Relaxed point defects in Ag2BeSnS4 (I-4)

Each is one defect in a periodic cell, named by the atoms that it adds and removes. Nearby atoms may have rearranged, and its site needn't be the most stable one. Unless it was free, the lattice is the bulk crystal's, which may come from another functional.

S in place of one Be atom (Ag12Be5S25Sn6, charge -2), loosely relaxed in r2SCAN+rVV10:
48
Lattice="-8.5671 2.8557 -5.1269 -2.8557 8.5671 5.1269 2.8557 8.5671 -5.1269" pbc="T T T"
Ag -5.706 11.481 -10.102
Ag -5.503 8.435 -7.778
Be -2.94 11.396 -7.593
Ag -5.866 14.392 -7.481
S -7.257 6.946 -6.541
S -4.259 10.257 -6.47
S -7.324 12.657 -6.376
Ag -2.847 8.629 -5.18
Sn -5.848 5.662 -5.055
Ag -8.518 14.599 -5.061
Sn -5.828 17.231 -5.085
Sn -5.671 11.623 -4.902
S -3.919 13.061 -4.129
S -6.918 9.781 -3.887
S -4.565 7.281 -3.782
S -1.064 9.811 -3.742
S -6.68 15.536 -3.739
S 1.301 7.214 -3.571
S -7.024 4.242 -3.48
Ag -8.764 11.17 -2.906
Ag -2.869 5.781 -2.664
Ag -2.795 11.346 -2.724
Be -5.769 8.607 -2.637
Be -0.084 14.336 -2.57
Be 0.117 8.577 -2.507
S -5.92 12.872 -2.533
Ag -2.906 17.195 -2.373
S -4.308 4.016 -1.489
S -1.324 7.425 -1.459
S -4.406 9.808 -1.49
S -1.209 1.692 -1.385
S -7.088 7.546 -1.437
S -10.259 9.836 -1.403
S -1.365 13.137 -1.447
S -4.411 15.495 -1.368
S -7.486 12.501 -1.064
Ag -5.393 6.038 -0.39
Ag -0.101 5.71 -0.087
Sn -2.816 2.868 -0.002
Sn -2.844 8.66 -0.047
Sn -2.843 14.424 -0.005
Ag -5.562 11.272 0.227
S -1.619 10.226 1.32
S -1.707 4.484 1.407
S -4.057 7.156 1.395
S -3.986 12.783 1.401
S -7.431 10.141 1.491
Be -2.816 11.472 2.547

S in place of one Be atom (Ag12Be5S25Sn6, charge -4), loosely relaxed in r2SCAN+rVV10:
48
Lattice="-8.5671 2.8557 -5.1269 -2.8557 8.5671 5.1269 2.8557 8.5671 -5.1269" pbc="T T T"
Ag -5.491 8.536 -7.596
S -7.18 6.881 -6.595
S -4.167 10.447 -6.502
S -7.135 12.774 -6.508
Sn -5.073 5.609 -5.486
Ag -3.103 8.601 -5.187
Sn -0.082 11.379 -5.058
Ag -8.521 14.415 -5.095
Ag -8.428 3.022 -5.031
Sn -5.709 11.616 -4.82
S -6.587 9.431 -4.249
S -6.762 15.821 -3.92
S -6.672 4.311 -3.825
S -1.171 9.736 -3.677
Ag -8.914 10.446 -3.662
S -1.203 4.458 -3.594
S 1.347 7.364 -3.597
S -4.194 12.997 -3.614
S -4.361 7.224 -3.488
S -7.505 12.548 -3.141
Be -5.715 2.942 -2.587
Ag -8.321 5.71 -2.616
Be -5.626 8.577 -2.635
Ag -2.751 11.297 -2.559
Be -0.191 14.332 -2.547
Be 0.161 8.669 -2.449
Ag -2.86 17.163 -2.408
Ag -2.756 5.885 -2.213
S -10.31 9.921 -1.621
S -7.058 7.576 -1.479
S -1.298 1.764 -1.364
S -4.367 4.088 -1.35
S -4.518 9.868 -1.381
S -7.421 11.507 -1.361
S -1.408 13.203 -1.306
S -4.461 15.565 -1.344
S -1.142 7.545 -1.128
Ag -5.904 5.804 -0.158
Ag -0.185 5.214 -0.051
Sn -8.6 8.902 -0.142
Sn -2.995 8.692 0.004
Ag -5.544 11.813 0.147
Sn -2.874 14.568 0.059
S -4.182 7.029 1.308
S -1.926 10.37 1.281
S -7.301 10.201 1.484
S -1.823 4.344 1.568
Be -2.903 11.619 2.574

S in place of one Be atom (Ag12Be5S25Sn6, charge +1, atomic moments summing to 0.7 μB), loosely relaxed in r2SCAN+rVV10:
48
Lattice="-8.5671 2.8557 -5.1269 -2.8557 8.5671 5.1269 2.8557 8.5671 -5.1269" pbc="T T T"
Ag -5.673 8.784 -7.577
Be -2.867 11.485 -7.64
Ag -5.758 14.365 -7.577
S -7.1 6.883 -6.598
S -7.27 12.635 -6.489
S -4.002 10.228 -6.387
Sn -5.794 11.259 -5.205
Sn -5.756 5.642 -5.052
Ag -2.768 8.355 -5.085
Ag -3.044 14.218 -5.009
S -7.092 15.906 -3.894
S -1.171 9.853 -3.757
S -4.501 7.197 -3.722
S 1.256 7.334 -3.679
S -6.945 9.755 -3.746
S -6.995 4.168 -3.625
S -4.647 12.781 -3.553
Ag -8.661 11.361 -2.817
Be -5.715 8.504 -2.57
Be 0.023 8.597 -2.574
S -6.177 13.784 -2.572
Ag -2.822 5.674 -2.527
Ag -2.7 11.358 -2.448
S -4.366 9.723 -1.478
S -10.226 9.898 -1.526
S -1.324 13.161 -1.478
S -4.204 15.675 -1.514
S -1.227 1.789 -1.415
S -1.233 7.351 -1.427
S -4.463 4.133 -1.33
S -7.025 7.425 -1.331
S -7.107 12.516 -1.122
Ag 0.016 5.576 -0.085
Sn -2.806 8.531 -0.051
Sn -8.645 8.749 -0.105
Ag 0.007 11.545 -0.062
Ag -0.027 0.064 -0.004
Sn -2.854 2.891 -0.005
Sn -2.802 14.428 -0.045
Ag -5.418 11.131 0.302
S -4.089 7.019 1.306
S -1.644 10.182 1.295
S -1.663 4.442 1.403
S -7.429 10.185 1.432
S -3.958 12.827 1.378
Be -2.891 5.764 2.485
Ag -5.55 8.77 2.45
Be -2.781 11.494 2.509

S in place of one Be atom (Ag12Be5S25Sn6, charge -1, atomic moments summing to 0.7 μB), loosely relaxed in r2SCAN+rVV10:
48
Lattice="-8.5671 2.8557 -5.1269 -2.8557 8.5671 5.1269 2.8557 8.5671 -5.1269" pbc="T T T"
Ag -5.628 8.532 -7.807
Be -2.84 11.433 -7.628
Ag -5.878 14.44 -7.411
S -7.166 6.861 -6.533
S -4.066 10.157 -6.53
S -7.238 12.566 -6.402
Ag -8.386 14.529 -5.26
Ag -8.52 8.543 -5.187
Ag -2.648 8.55 -5.175
Sn -5.518 11.44 -5.086
Ag -8.49 2.915 -5.035
Sn -5.834 5.7 -4.9
S -4.462 7.296 -3.752
S -6.795 9.79 -3.835
S -6.744 15.771 -3.821
S 1.274 7.286 -3.652
S -1.086 9.879 -3.687
S -4.427 13.011 -3.716
S -7.038 4.219 -3.438
Ag -8.783 11.166 -3.123
S -7.343 13.259 -2.776
Ag -2.767 11.49 -2.725
Ag -2.854 5.738 -2.593
Be -5.669 8.561 -2.598
Be 0.081 8.57 -2.512
Ag -2.982 17.147 -2.365
S -4.331 9.785 -1.533
S -10.162 9.906 -1.493
S -1.243 1.661 -1.408
S -4.357 4.072 -1.38
S -1.277 7.374 -1.417
S -6.973 7.482 -1.395
S -1.289 13.171 -1.441
S -4.449 15.346 -1.426
S -7.231 12.629 -0.886
Sn -2.878 8.574 -0.057
Sn -8.541 8.772 -0.062
Sn -2.788 2.876 0.011
Ag -5.723 5.723 -0.005
Sn -2.826 14.403 -0.023
Ag -5.331 11.234 0.194
S -1.697 10.239 1.207
S -1.647 4.495 1.393
S -4.102 7.088 1.386
S -7.311 10.237 1.424
S -3.936 12.815 1.467
Be -2.892 5.8 2.527
Be -2.799 11.43 2.561

S in place of one Be atom (Ag12Be5S25Sn6, charge -3, atomic moments summing to 0.7 μB), loosely relaxed in r2SCAN+rVV10:
48
Lattice="-8.5671 2.8557 -5.1269 -2.8557 8.5671 5.1269 2.8557 8.5671 -5.1269" pbc="T T T"
Ag -5.652 8.491 -7.67
S -4.147 10.301 -6.574
S -7.176 12.759 -6.551
S -7.188 6.845 -6.497
Sn -5.097 5.686 -5.347
Ag -2.991 8.561 -5.139
Sn -0.045 11.411 -5.105
Sn -5.643 11.549 -5.066
Ag -8.528 14.399 -5.085
Ag -8.475 3.039 -4.992
S -6.685 9.591 -4.145
S -6.812 15.761 -3.851
S -6.717 4.3 -3.78
S -4.255 12.993 -3.779
S -1.183 9.811 -3.706
S 1.291 7.346 -3.634
Ag -8.893 10.633 -3.473
S -4.403 7.357 -3.438
S -7.079 12.904 -2.904
Ag -8.384 5.772 -2.681
Be -5.742 2.909 -2.605
Be -5.649 8.693 -2.56
Ag -2.81 11.366 -2.566
Be -0.167 14.32 -2.559
Be 0.102 8.656 -2.502
Ag -2.778 5.805 -2.435
Ag -2.919 17.105 -2.388
S -7.079 7.607 -1.478
S -10.332 9.901 -1.528
S -1.308 1.708 -1.404
S -4.389 4.072 -1.395
S -7.437 11.629 -1.399
S -1.39 13.157 -1.35
S -4.5 15.452 -1.367
S -1.198 7.499 -1.25
S -4.497 9.945 -1.304
Ag -5.825 5.842 -0.206
Ag -0.148 5.408 -0.063
Sn -8.67 8.794 -0.096
Sn -2.952 8.655 -0.021
Sn -2.881 14.495 0.029
Ag -5.641 11.682 0.303
S -4.161 7.041 1.32
S -1.721 10.177 1.367
S -1.782 4.394 1.504
S -7.36 10.139 1.463
S -3.964 12.886 1.51
Be -2.793 11.506 2.609

S in place of one Sn atom (Ag12Be6S25Sn5, charge +2), loosely relaxed in r2SCAN+rVV10:
48
Lattice="-8.5671 2.8557 -5.1269 -2.8557 8.5671 5.1269 2.8557 8.5671 -5.1269" pbc="T T T"
Ag -5.677 8.692 -7.523
S -7.274 6.943 -6.531
S -7.011 12.555 -6.504
S -4.25 10.452 -6.374
S -5.7 11.507 -5.285
Ag -2.77 8.507 -5.162
Ag -8.485 14.199 -5.152
Sn -5.696 5.739 -5.147
Ag -2.831 14.209 -5.074
Sn -5.752 17.135 -5.074
Ag -8.419 8.582 -4.951
S -4.668 12.894 -3.983
S 1.227 7.231 -3.784
S -6.959 4.237 -3.724
S -4.511 7.32 -3.743
S -1.172 9.866 -3.692
S -7.012 15.612 -3.677
S -6.989 9.856 -3.494
Be -0.028 8.437 -2.654
Ag -2.98 11.521 -2.707
Be -5.747 3.019 -2.57
Ag -2.829 5.764 -2.632
Ag -8.673 11.335 -2.563
Be -5.848 14.227 -2.607
Be -0.027 14.236 -2.623
Ag -8.577 5.853 -2.52
Be -5.706 8.569 -2.508
S -1.301 12.983 -1.469
S -4.399 15.363 -1.527
S -1.262 1.634 -1.44
S -4.362 4.09 -1.425
S -1.226 7.32 -1.371
S -10.174 9.715 -1.406
S -4.388 9.804 -1.398
S -7.034 13.006 -1.398
S -6.982 7.373 -1.296
Sn -2.826 2.806 -0.048
Sn -2.828 8.563 -0.029
Ag -11.382 11.419 -0.01
Sn -2.839 14.212 -0.048
Ag -5.763 11.321 0.102
S -1.647 4.397 1.358
S -4.051 7.01 1.374
S -1.624 10.118 1.394
S -4.061 12.704 1.385
S -7.495 10.127 1.524
Be -2.836 11.438 2.541
Ag -5.712 8.582 2.566

S in place of one Sn atom (Ag12Be6S25Sn5, charge +1, atomic moments summing to 0.7 μB), relaxed in r2SCAN+rVV10:
48
Lattice="-8.5671 2.8557 -5.1269 -2.8557 8.5671 5.1269 2.8557 8.5671 -5.1269" pbc="T T T"
Ag -5.649 8.702 -7.526
S -7.255 6.927 -6.566
S -7.022 12.599 -6.529
S -4.242 10.468 -6.394
S -5.733 11.522 -5.285
Sn -5.7 5.736 -5.155
Ag -2.798 8.517 -5.156
Ag -8.491 14.229 -5.173
Ag -8.537 2.872 -5.119
Sn -5.75 17.13 -5.092
Ag -8.43 8.542 -5.008
Ag -2.8 14.179 -5.044
S -4.67 12.902 -3.965
S 1.219 7.229 -3.771
S -6.94 4.23 -3.734
S -4.522 7.305 -3.741
S -1.161 9.857 -3.703
S -7.002 15.61 -3.677
S -7.034 9.775 -3.46
Ag -2.973 11.484 -2.707
Be -5.74 2.997 -2.571
Ag -2.817 5.787 -2.61
Ag -8.543 5.871 -2.556
Be -0.005 8.461 -2.623
Ag -8.663 11.373 -2.553
Be -5.839 14.23 -2.605
Be -0.027 14.24 -2.596
Be -5.74 8.535 -2.491
S -1.327 12.994 -1.471
S -4.406 15.376 -1.511
S -1.268 1.644 -1.44
S -4.355 4.085 -1.433
S -1.218 7.344 -1.359
S -10.178 9.715 -1.385
S -4.388 9.761 -1.404
S -7.026 13.023 -1.39
S -6.971 7.339 -1.252
Sn -2.828 2.823 -0.043
Sn -2.826 8.558 -0.017
Sn -2.849 14.222 -0.039
Ag -5.746 11.322 0.064
S -1.671 4.408 1.362
S -4.045 7.014 1.398
S -1.631 10.13 1.369
S -4.065 12.707 1.38
S -7.482 10.125 1.498
Be -2.839 11.431 2.524
Ag -5.717 8.584 2.554

Ag in place of one S atom (Ag13Be6S23Sn6, charge +1), loosely relaxed in r2SCAN+rVV10:
48
Lattice="-8.5671 2.8557 -5.1269 -2.8557 8.5671 5.1269 2.8557 8.5671 -5.1269" pbc="T T T"
Ag -5.717 8.447 -7.655
Be -2.473 11.089 -7.395
Ag -5.925 14.501 -7.423
S -4.252 10.357 -6.705
S -7.221 12.597 -6.605
S -7.239 6.867 -6.515
Ag -8.494 8.606 -5.245
Ag -2.964 8.574 -5.159
Ag -8.527 14.276 -5.195
Ag -2.848 14.273 -5.101
Sn -5.687 17.127 -5.102
Sn -5.724 11.472 -5.046
Sn -5.962 5.489 -4.933
S -4.611 7.258 -3.823
S -1.193 9.85 -3.809
S 1.223 7.222 -3.693
S -6.917 9.877 -3.741
S -4.509 13.017 -3.679
S -6.901 15.57 -3.735
Ag -7.265 3.749 -3.314
Ag -2.905 5.792 -2.716
Be -0.02 8.545 -2.627
Be -5.684 8.565 -2.62
Ag -2.812 11.419 -2.564
Ag -8.513 11.506 -2.548
Be -5.752 14.299 -2.497
S -1.301 7.382 -1.462
S -1.264 1.747 -1.421
S -4.367 4.059 -1.397
S -6.98 7.378 -1.408
S -10.053 9.809 -1.403
S -4.411 9.772 -1.445
S -1.269 13.122 -1.437
S -4.399 15.52 -1.411
S -7.073 13.157 -1.331
Ag -0.315 16.956 -0.294
Ag -5.644 11.52 -0.114
Sn -2.785 2.901 0.047
Sn -2.828 8.606 -0.047
Sn -2.861 14.27 -0.017
S -1.619 4.528 1.356
S -4.017 7.034 1.359
S -7.247 10.119 1.357
S -1.63 10.15 1.362
S -4.049 12.745 1.4
Be -2.834 5.774 2.55
Be -2.794 11.482 2.524
Ag -5.609 8.563 2.607

Ag in place of one S atom (Ag13Be6S23Sn6, charge -1), loosely relaxed in r2SCAN+rVV10:
48
Lattice="-8.5671 2.8557 -5.1269 -2.8557 8.5671 5.1269 2.8557 8.5671 -5.1269" pbc="T T T"
Ag -5.634 8.473 -7.828
Be -2.709 11.022 -7.403
Ag -6.085 14.538 -7.075
S -7.261 6.965 -6.727
S -7.078 12.397 -6.596
S -4.139 9.971 -6.46
Ag -8.463 14.188 -5.308
Sn -6.102 5.508 -5.098
Sn -5.584 11.302 -5.016
Ag -2.707 8.407 -4.856
Ag -2.73 14.239 -4.91
S -4.697 7.246 -3.907
S 1.236 7.212 -3.762
S -0.983 9.88 -3.794
S -6.835 15.514 -3.828
S -6.946 9.846 -3.699
S -4.458 12.919 -3.623
Ag -7.385 4.056 -3.182
Ag -3.088 5.58 -2.768
Be -0.031 8.474 -2.655
Be -5.699 8.512 -2.624
Ag -2.651 11.334 -2.638
Ag -8.552 11.494 -2.568
Be -5.717 14.26 -2.534
S -5.2 4.324 -1.884
S -1.351 7.266 -1.528
S -4.397 9.754 -1.472
S -4.359 15.495 -1.463
S -1.266 1.871 -1.432
S -1.197 13.139 -1.449
S -7.078 13.181 -1.392
S -6.912 7.377 -1.299
S -10.076 9.946 -1.223
Ag -5.742 11.462 -0.152
Ag -0.254 0.123 -0.139
Sn -2.918 3.349 -0.073
Ag 0.054 5.684 -0.112
Sn -2.811 8.561 -0.108
Sn -2.832 14.253 -0.073
Sn -8.487 8.613 0.021
S -1.609 10.153 1.256
S -4.091 12.726 1.299
S -3.946 7.068 1.425
S -7.27 10.125 1.442
S -1.42 4.621 1.599
Be -2.839 11.462 2.454
Be -2.683 5.85 2.623
Ag -5.549 8.637 2.724

Ag in place of one Sn atom (Ag13Be6S24Sn5, charge -3), loosely relaxed in r2SCAN+rVV10:
48
Lattice="-8.5671 2.8557 -5.1269 -2.8557 8.5671 5.1269 2.8557 8.5671 -5.1269" pbc="T T T"
Ag -5.721 11.423 -10.2
Ag -5.723 8.602 -7.647
Ag -5.745 14.164 -7.62
S -4.13 10.257 -6.752
S -7.345 12.594 -6.609
S -7.297 6.929 -6.541
Sn -5.711 5.727 -5.152
Ag -3.076 8.713 -5.198
Ag -5.644 11.43 -5.132
Sn -0.054 11.433 -5.099
Ag -8.507 14.166 -5.149
Sn -5.696 17.084 -5.147
Ag -8.503 8.631 -5.025
Ag -2.877 14.168 -4.99
S -6.846 4.143 -3.767
S -1.308 9.862 -3.79
S -4.536 7.255 -3.712
S 1.135 7.296 -3.717
S -6.893 15.567 -3.731
S -6.877 9.802 -3.638
S -4.497 13.012 -3.578
Be -5.657 2.735 -2.657
Be -5.832 8.502 -2.554
Be -0.05 8.675 -2.579
Ag -8.471 11.4 -2.644
Ag -2.905 11.432 -2.564
Be -5.6 14.326 -2.573
Ag -2.869 5.732 -2.534
Be 0.011 14.259 -2.534
Ag -2.864 17.107 -2.549
S -7.008 13.161 -1.45
S -1.319 1.681 -1.381
S -4.412 4.033 -1.448
S -7.01 7.237 -1.354
S -1.299 7.369 -1.404
S -4.418 9.673 -1.395
S -10.124 9.762 -1.382
S -1.26 13.079 -1.345
S -4.459 15.575 -1.295
Ag -5.637 11.505 -0.135
Sn -2.841 8.552 0.016
Sn -2.85 14.316 -0.028
S -7.247 10.115 1.253
S -1.672 4.421 1.39
S -4.034 6.988 1.43
S -1.676 10.118 1.45
S -4.047 12.738 1.385
Be -2.874 11.434 2.565

Ag in place of one Sn atom (Ag13Be6S24Sn5, charge -2, atomic moments summing to 0.8 μB), loosely relaxed in r2SCAN+rVV10:
48
Lattice="-8.5671 2.8557 -5.1269 -2.8557 8.5671 5.1269 2.8557 8.5671 -5.1269" pbc="T T T"
Ag -5.713 11.432 -10.2
Ag -5.653 8.56 -7.672
Ag -5.787 14.177 -7.619
S -4.17 10.303 -6.735
S -7.327 12.54 -6.581
S -7.288 6.938 -6.544
Ag -3.05 8.751 -5.229
Ag -8.485 14.198 -5.181
Sn -5.706 5.745 -5.148
Ag -5.668 11.437 -5.083
Sn -0.036 11.424 -5.119
Ag -8.524 8.61 -5.029
Ag -2.882 14.192 -5.034
S -6.858 4.17 -3.756
S -1.269 9.85 -3.768
S -4.526 7.294 -3.733
S 1.173 7.263 -3.709
S -6.866 15.542 -3.734
S -6.931 9.839 -3.636
S -4.477 13.018 -3.598
Be -5.669 2.769 -2.659
Be -5.809 8.543 -2.574
Be -0.038 8.605 -2.575
Ag -8.526 11.409 -2.596
Ag -2.898 11.421 -2.591
Ag -2.857 17.104 -2.557
Ag -2.896 5.735 -2.549
Be 0.004 14.248 -2.537
Be -5.607 14.304 -2.536
S -1.306 1.669 -1.391
S -4.413 4.034 -1.439
S -7.005 7.263 -1.389
S -1.309 7.348 -1.403
S -10.143 9.747 -1.372
S -4.415 9.699 -1.397
S -7.012 13.143 -1.432
S -1.287 13.059 -1.364
S -4.45 15.57 -1.293
Ag -5.649 11.491 -0.104
Sn -8.544 8.525 -0.028
Sn -2.843 8.555 0.012
Sn -2.856 14.302 -0.002
S -7.271 10.113 1.283
S -1.666 4.398 1.408
S -4.034 6.983 1.417
S -1.665 10.128 1.426
S -4.057 12.735 1.401
Be -2.865 11.434 2.562

Be in place of one S atom (Ag12Be7S23Sn6, charge +2), loosely relaxed in r2SCAN+rVV10:
48
Lattice="-8.5671 2.8557 -5.1269 -2.8557 8.5671 5.1269 2.8557 8.5671 -5.1269" pbc="T T T"
Ag -5.773 8.49 -7.801
Be -5.841 11.294 -7.802
Be -2.539 11.084 -7.423
S -4.353 10.393 -6.695
S -7.016 12.628 -6.696
S -7.287 6.969 -6.607
Ag -8.059 3.424 -5.041
Sn -6.083 5.566 -4.982
Ag -8.633 14.477 -4.987
Sn -5.718 11.51 -4.866
Ag -2.674 8.179 -4.809
S 1.304 7.528 -3.931
S -4.701 7.278 -3.822
S -1.208 9.949 -3.807
S -6.994 9.902 -3.692
S -6.859 15.586 -3.703
S -4.477 13.093 -3.619
Ag -8.101 5.394 -3.005
Ag -2.913 5.837 -2.778
Be -0.026 8.648 -2.677
Be -5.742 8.562 -2.576
Ag -2.865 11.405 -2.567
Ag -8.599 11.483 -2.388
Be -5.759 14.324 -2.423
S -1.238 1.707 -1.46
S -7.08 7.307 -1.526
S -1.232 7.417 -1.508
S -1.217 13.075 -1.525
S -4.294 15.547 -1.464
S -4.394 4.055 -1.441
S -4.447 9.769 -1.421
S -10.184 9.844 -1.267
S -7.122 13.196 -1.274
Ag -0.018 5.733 -0.056
Sn -8.556 8.526 -0.051
Sn -2.805 8.601 -0.085
Ag -5.655 11.548 -0.089
Sn -2.747 14.263 -0.126
Sn -2.752 2.935 -0.015
Ag -5.718 5.76 -0.043
S -3.966 6.998 1.302
S -7.322 10.141 1.312
S -4.002 12.832 1.345
S -1.617 10.137 1.358
S -1.514 4.377 1.468
Ag -5.576 8.623 2.448
Be -2.76 5.774 2.515
Be -2.827 11.5 2.484

Be in place of one S atom (Ag12Be7S23Sn6, charge -2), loosely relaxed in r2SCAN+rVV10:
48
Lattice="-8.5671 2.8557 -5.1269 -2.8557 8.5671 5.1269 2.8557 8.5671 -5.1269" pbc="T T T"
Ag -5.679 8.567 -7.979
Ag -5.971 13.719 -8.024
Be -3.255 11.097 -7.876
S -7.274 7.055 -6.738
S -4.21 9.982 -6.461
S -7.392 12.461 -6.335
Sn -5.789 5.919 -5.151
Ag -2.441 8.69 -5.143
Sn -5.695 11.311 -5.093
Ag -2.733 14.151 -5.126
Ag -8.004 3.103 -4.524
S -4.34 7.52 -3.897
S -6.811 15.524 -3.857
S 1.165 7.327 -3.828
S -6.913 9.811 -3.662
S -4.459 12.894 -3.737
S -0.99 9.967 -3.637
Be -6.618 4.578 -3.41
Ag -3.006 5.635 -2.759
Be -5.604 8.53 -2.599
Ag -2.814 11.292 -2.576
Be -5.67 14.24 -2.629
Be -0.049 8.475 -2.541
Ag -8.539 11.369 -2.465
S -5.155 4.254 -2.15
S -6.941 7.237 -1.565
S -7.064 13.224 -1.482
S -4.336 15.442 -1.498
S -1.38 7.24 -1.431
S -1.315 13.105 -1.398
S -4.461 9.771 -1.304
S -1.067 1.622 -1.17
S -10.187 9.885 -1.188
Sn -8.478 8.467 -0.179
Sn -2.844 3.199 -0.098
Ag -0.03 5.608 0.037
Sn -2.859 8.514 0.003
Ag -5.939 11.506 -0.042
Ag -0.082 11.468 0.043
Sn -2.894 14.239 0.033
S -4.054 6.967 1.427
S -7.448 10.009 1.375
S -1.649 10.057 1.41
S -4.099 12.61 1.375
S -1.472 4.444 1.728
Be -2.855 11.354 2.62
Be -2.79 5.763 2.664
Ag -5.601 8.767 2.777

Be in place of one S atom (Ag12Be7S23Sn6, charge +1, atomic moments summing to 0.7 μB), relaxed in r2SCAN+rVV10:
48
Lattice="-8.5671 2.8557 -5.1269 -2.8557 8.5671 5.1269 2.8557 8.5671 -5.1269" pbc="T T T"
Ag -5.924 8.546 -7.976
Be -5.806 11.452 -7.679
Be -2.576 11.071 -7.341
S -7.303 6.962 -6.69
S -4.369 10.388 -6.594
S -7.023 12.718 -6.521
Sn -5.75 17.108 -5.136
Sn -6.083 5.6 -5.035
Ag -7.931 3.523 -4.922
Ag -2.702 8.232 -4.832
Sn -5.727 11.501 -4.785
S 1.559 7.767 -3.94
S -4.704 7.27 -3.821
S -1.144 9.953 -3.816
S -7.03 9.872 -3.657
S -6.922 15.595 -3.687
S -4.48 13.092 -3.569
Ag -8.101 5.49 -2.942
Ag -2.856 5.792 -2.867
Be 0.116 8.72 -2.679
Be -5.749 8.536 -2.566
Ag -2.869 11.338 -2.572
Ag -8.64 11.481 -2.361
Be -5.765 14.367 -2.42
S -1.164 7.428 -1.612
S -1.279 13.066 -1.608
S -1.209 1.645 -1.454
S -4.324 15.537 -1.457
S -4.385 4.051 -1.43
S -7.065 7.321 -1.444
S -4.433 9.721 -1.431
S -10.202 9.822 -1.27
S -7.124 13.209 -1.311
Ag -5.826 11.413 -0.162
Sn -2.714 2.921 -0.063
Ag 0.003 5.746 -0.13
Sn -2.739 8.569 -0.138
Ag -5.714 5.721 0.003
Ag -0.08 11.641 0.043
Sn -2.759 14.236 -0.009
S -3.914 6.976 1.257
S -1.604 10.129 1.315
S -4.137 12.628 1.259
S -1.485 4.379 1.415
S -7.382 10.118 1.392
Be -2.891 11.465 2.44
Be -2.764 5.722 2.511
Ag -5.561 8.539 2.475

Be in place of one S atom (Ag12Be7S23Sn6, charge -1, atomic moments summing to 0.6 μB), loosely relaxed in r2SCAN+rVV10:
48
Lattice="-8.5671 2.8557 -5.1269 -2.8557 8.5671 5.1269 2.8557 8.5671 -5.1269" pbc="T T T"
Ag -5.715 8.508 -7.983
Ag -5.752 14.037 -7.804
Be -2.874 10.951 -7.618
S -7.295 7.006 -6.722
S -4.203 9.959 -6.5
S -7.259 12.504 -6.461
Sn -5.864 5.738 -5.216
Sn -5.665 11.322 -5.097
Ag -2.682 14.12 -5.091
Ag -2.554 8.623 -5.018
Ag -8.196 3.408 -4.657
S -4.504 7.394 -3.942
S 1.212 7.329 -3.827
S -6.842 15.492 -3.845
S -6.943 9.825 -3.712
S -4.442 12.899 -3.729
S -1.008 9.937 -3.647
Be -6.654 4.471 -3.302
Ag -2.936 5.755 -2.791
Be -5.679 8.505 -2.647
Be -0.012 8.488 -2.571
Ag -2.787 11.313 -2.562
Be -5.681 14.227 -2.612
Ag -8.618 11.332 -2.53
Ag -2.716 17.227 -2.352
S -5.126 4.271 -2.165
S -6.986 7.234 -1.514
S -7.076 13.131 -1.515
S -4.384 15.444 -1.458
S -1.316 7.259 -1.416
S -4.461 9.715 -1.389
S -1.309 13.115 -1.391
S -1.173 1.691 -1.221
S -10.222 9.947 -1.112
Sn -8.547 8.49 -0.142
Ag -5.82 11.479 -0.104
Sn -2.892 3.235 -0.023
Ag -0.052 5.549 0.048
Sn -2.853 8.522 -0.046
Ag -0.05 11.395 -0.034
Sn -2.882 14.266 0.023
S -7.335 9.975 1.347
S -4.049 6.995 1.411
S -1.674 10.085 1.364
S -4.119 12.658 1.364
S -1.536 4.509 1.749
Be -2.894 11.371 2.577
Be -2.813 5.826 2.697

Be in place of one Ag atom (Ag11Be7S24Sn6, charge +1), relaxed in r2SCAN+rVV10:
48
Lattice="-8.5671 2.8557 -5.1269 -2.8557 8.5671 5.1269 2.8557 8.5671 -5.1269" pbc="T T T"
Ag -5.772 8.628 -7.69
Be -2.91 11.352 -7.694
S -7.279 6.913 -6.561
S -4.155 10.192 -6.467
S -7.253 12.651 -6.526
Sn -5.784 5.645 -5.166
Sn -5.724 11.437 -5.105
Sn 0.015 11.399 -5.101
Ag -8.544 14.325 -5.12
Sn -5.767 17.201 -5.079
Ag -2.922 8.47 -5.028
S -7.097 3.949 -3.892
S 1.388 7.456 -3.908
S -4.638 7.163 -3.677
S -6.941 9.874 -3.717
S -1.205 9.85 -3.732
S -4.518 13.009 -3.726
S -6.926 15.615 -3.684
Ag -8.519 5.685 -2.6
Ag -2.85 5.707 -2.576
Be -5.775 8.559 -2.562
Be 0.076 8.621 -2.611
Ag -2.885 11.415 -2.575
Be -5.712 14.292 -2.552
Ag -8.597 11.38 -2.518
S -1.234 7.367 -1.497
S -1.283 13.08 -1.455
S -4.394 4.006 -1.439
S -7.121 7.418 -1.403
S -4.43 9.745 -1.423
S -7.009 13.064 -1.394
S -4.398 15.491 -1.373
S -1.116 1.507 -1.237
S -10.324 9.952 -1.233
Sn -2.81 8.558 -0.079
Ag -5.725 5.715 -0.05
Ag -0.01 5.723 -0.004
Ag -5.641 11.455 0.036
Sn -2.781 14.298 -0.028
S -4.058 7.034 1.334
S -1.658 4.439 1.415
S -7.343 10.141 1.423
S -1.622 10.1 1.359
S -3.965 12.745 1.424
Be -2.9 5.778 2.546
Ag -5.669 8.601 2.603
Be -2.795 11.362 2.552
Be -2.863 8.572 5.115
